Relaxed structures: Fm-3m ScN(100) on Fm-3m YN(100)

5 cells of ScN(100) on 4 of YN(100), with [031] along [011]; the film is strained by −2.9% and −2.9% in the plane and +1.6% along its normal. The learned potential PET-MAD placed the film on the substrate, for up to three pairs of terminations. DFT then relaxed up to 6 Å on each side of the interface, with the rest of the substrate held and the rest of the film rigid, and the same atoms of each slab alone.

The interface (90 N, 50 Sc and 40 Y atoms), relaxed in r2SCAN+rVV10:
180
Lattice="6.9108 0 0 0 6.9108 0 0 0 60.48" pbc="T T F"
Y 1.728 1.726 7.67
Y 5.183 1.726 7.67
N 3.451 3.452 7.708
N 6.906 3.452 7.708
Y 1.728 5.181 7.67
Y 5.183 5.181 7.67
N 3.451 6.907 7.708
N 6.906 6.907 7.708
N 1.723 1.727 10.034
N 5.178 1.727 10.034
N 1.723 5.182 10.034
N 5.178 5.182 10.034
Y 0.003 0 10.052
Y 3.459 0 10.052
Y 0.003 3.456 10.052
Y 3.459 3.456 10.052
N 0 0 12.505
N 3.455 0 12.505
Y 1.728 1.728 12.505
Y 5.183 1.728 12.505
N 0 3.455 12.505
N 3.455 3.455 12.505
Y 1.728 5.183 12.505
Y 5.183 5.183 12.505
Y 0 0 14.948
Y 3.455 0 14.948
N 1.728 1.728 14.948
N 5.183 1.728 14.948
Y 0 3.455 14.948
Y 3.455 3.455 14.948
N 1.728 5.183 14.948
N 5.183 5.183 14.948
N 0 0 17.392
N 3.455 0 17.392
Y 1.728 1.728 17.392
Y 5.183 1.728 17.392
N 0 3.455 17.392
N 3.455 3.455 17.392
Y 1.728 5.183 17.392
Y 5.183 5.183 17.392
Y 0 0 19.835
Y 3.455 0 19.835
N 1.728 1.728 19.835
N 5.183 1.728 19.835
Y 0 3.455 19.835
Y 3.455 3.455 19.835
N 1.728 5.183 19.835
N 5.183 5.183 19.835
N 0 0 22.278
N 3.455 0 22.278
Y 1.728 1.728 22.278
Y 5.183 1.728 22.278
N 0 3.455 22.278
N 3.455 3.455 22.278
Y 1.728 5.183 22.278
Y 5.183 5.183 22.278
Y 0 0 24.721
Y 3.455 0 24.721
N 1.728 1.728 24.721
N 5.183 1.728 24.721
Y 0 3.455 24.721
Y 3.455 3.455 24.721
N 1.728 5.183 24.721
N 5.183 5.183 24.721
N 3.454 0.022 27.156
Y 1.726 1.707 27.166
Y 5.167 1.717 27.164
N 0 3.429 27.202
N 3.427 3.456 27.182
Y 1.742 5.185 27.163
Y 5.18 5.195 27.163
N 0.02 6.903 27.175
N 5.096 1.813 29.481
Y 6.832 3.364 29.53
Y 3.395 3.52 29.55
N 1.8 5.205 29.497
N 5.221 5.246 29.473
Y 3.524 0.078 29.62
Y 0.081 6.792 29.568
N 1.664 1.679 29.686
Sc 1.506 1.409 32.151
N 3.554 0.592 32.329
N 2.213 3.409 32.443
N 0.732 6.212 32.418
N 6.369 2.069 32.476
Sc 4.314 2.688 32.512
Sc 2.821 5.449 32.459
Sc 5.603 6.834 32.525
Sc 0.086 4.137 32.601
N 4.918 4.749 32.581
Sc 3.523 0.64 34.701
Sc 6.35 2.01 34.712
N 4.247 2.688 34.705
Sc 2.179 3.379 34.704
N 0.111 4.105 34.719
Sc 4.916 4.786 34.739
N 2.843 5.486 34.697
Sc 0.802 6.21 34.705
N 5.619 6.868 34.699
N 1.495 1.335 34.761
N 3.557 0.635 36.988
Sc 1.482 1.333 36.991
N 6.317 2.025 36.992
Sc 4.247 2.707 36.991
N 2.175 3.409 36.992
Sc 0.101 4.099 36.991
N 4.932 4.785 36.991
Sc 2.855 5.476 36.991
N 0.783 6.169 36.991
Sc 5.623 6.862 36.992
Sc 3.552 0.64 39.262
N 1.479 1.331 39.262
Sc 6.316 2.022 39.262
N 4.243 2.713 39.262
Sc 2.17 3.404 39.262
N 0.097 4.095 39.262
Sc 4.934 4.786 39.262
N 2.861 5.477 39.262
Sc 0.788 6.168 39.262
N 5.625 6.859 39.262
N 3.552 0.64 41.548
Sc 1.479 1.331 41.548
N 6.316 2.022 41.548
Sc 4.243 2.713 41.548
N 2.17 3.404 41.548
Sc 0.097 4.095 41.548
N 4.934 4.786 41.548
Sc 2.861 5.477 41.548
N 0.788 6.168 41.548
Sc 5.625 6.859 41.548
Sc 3.552 0.64 43.835
N 1.479 1.331 43.835
Sc 6.316 2.022 43.835
N 4.243 2.713 43.835
Sc 2.17 3.404 43.835
N 0.097 4.095 43.835
Sc 4.934 4.786 43.835
N 2.861 5.477 43.835
Sc 0.788 6.168 43.835
N 5.625 6.859 43.835
N 3.552 0.64 46.122
Sc 1.479 1.331 46.122
N 6.316 2.022 46.122
Sc 4.243 2.713 46.122
N 2.17 3.404 46.122
Sc 0.097 4.095 46.122
N 4.934 4.786 46.122
Sc 2.861 5.477 46.122
N 0.788 6.168 46.122
Sc 5.625 6.859 46.122
Sc 3.552 0.64 48.409
N 1.479 1.331 48.409
Sc 6.316 2.022 48.409
N 4.243 2.713 48.409
Sc 2.17 3.404 48.409
N 0.097 4.095 48.409
Sc 4.934 4.786 48.409
N 2.861 5.477 48.409
Sc 0.788 6.168 48.409
N 5.625 6.859 48.409
N 3.552 0.639 50.667
Sc 1.481 1.33 50.651
N 6.317 2.021 50.667
Sc 4.245 2.712 50.651
N 2.17 3.404 50.667
Sc 0.099 4.094 50.651
N 4.935 4.786 50.667
Sc 2.863 5.476 50.651
N 0.788 6.168 50.667
Sc 5.627 6.859 50.651
Sc 3.552 0.637 52.863
N 1.48 1.33 52.888
Sc 6.317 2.019 52.863
N 4.244 2.712 52.888
Sc 2.17 3.401 52.863
N 0.098 4.094 52.888
Sc 4.935 4.784 52.863
N 2.862 5.476 52.888
Sc 0.788 6.166 52.863
N 5.626 6.859 52.888

The strained slab of Fm-3m ScN(100) alone (50 N and 50 Sc atoms), relaxed in r2SCAN+rVV10:
100
Lattice="6.9108 0 0 0 6.9108 0 0 0 33.6" pbc="T T F"
N 3.539 0.63 6.571
Sc 1.466 1.32 6.574
N 6.303 2.012 6.571
Sc 4.23 2.703 6.574
N 2.157 3.394 6.571
Sc 0.083 4.085 6.574
N 4.921 4.776 6.571
Sc 2.848 5.467 6.574
N 0.774 6.158 6.571
Sc 5.612 6.849 6.574
Sc 3.539 0.629 8.8
N 1.466 1.321 8.793
Sc 6.303 2.011 8.8
N 4.23 2.703 8.793
Sc 2.157 3.394 8.8
N 0.083 4.085 8.793
Sc 4.921 4.776 8.8
N 2.848 5.467 8.793
Sc 0.774 6.158 8.8
N 5.612 6.849 8.793
N 3.539 0.629 11.077
Sc 1.465 1.321 11.077
N 6.303 2.012 11.077
Sc 4.23 2.703 11.077
N 2.157 3.394 11.077
Sc 0.083 4.085 11.077
N 4.921 4.776 11.077
Sc 2.848 5.467 11.077
N 0.774 6.158 11.077
Sc 5.612 6.849 11.077
Sc 3.539 0.629 13.349
N 1.466 1.321 13.349
Sc 6.303 2.012 13.349
N 4.23 2.703 13.349
Sc 2.157 3.394 13.349
N 0.083 4.085 13.349
Sc 4.921 4.776 13.349
N 2.848 5.467 13.349
Sc 0.774 6.158 13.349
N 5.612 6.849 13.349
N 3.539 0.629 15.636
Sc 1.466 1.321 15.636
N 6.303 2.012 15.636
Sc 4.23 2.703 15.636
N 2.157 3.394 15.636
Sc 0.083 4.085 15.636
N 4.921 4.776 15.636
Sc 2.848 5.467 15.636
N 0.774 6.158 15.636
Sc 5.612 6.849 15.636
Sc 3.539 0.629 17.923
N 1.466 1.321 17.923
Sc 6.303 2.012 17.923
N 4.23 2.703 17.923
Sc 2.157 3.394 17.923
N 0.083 4.085 17.923
Sc 4.921 4.776 17.923
N 2.848 5.467 17.923
Sc 0.774 6.158 17.923
N 5.612 6.849 17.923
N 3.539 0.629 20.21
Sc 1.466 1.321 20.21
N 6.303 2.012 20.21
Sc 4.23 2.703 20.21
N 2.157 3.394 20.21
Sc 0.083 4.085 20.21
N 4.921 4.776 20.21
Sc 2.848 5.467 20.21
N 0.774 6.158 20.21
Sc 5.612 6.849 20.21
Sc 3.539 0.629 22.497
N 1.466 1.321 22.497
Sc 6.303 2.012 22.497
N 4.23 2.703 22.497
Sc 2.157 3.394 22.497
N 0.083 4.085 22.497
Sc 4.921 4.776 22.497
N 2.848 5.467 22.497
Sc 0.774 6.158 22.497
N 5.612 6.849 22.497
Sc 1.468 1.32 24.739
Sc 4.232 2.702 24.739
Sc 0.085 4.084 24.739
Sc 2.85 5.466 24.739
Sc 5.614 6.848 24.739
N 3.539 0.629 24.754
N 6.303 2.011 24.754
N 2.157 3.393 24.754
N 4.921 4.776 24.754
N 0.775 6.158 24.754
Sc 3.539 0.627 26.951
N 1.466 1.32 26.975
Sc 6.303 2.009 26.951
N 4.231 2.702 26.975
Sc 2.157 3.391 26.951
N 0.084 4.084 26.975
Sc 4.921 4.774 26.951
N 2.849 5.466 26.975
Sc 0.775 6.156 26.951
N 5.613 6.848 26.975
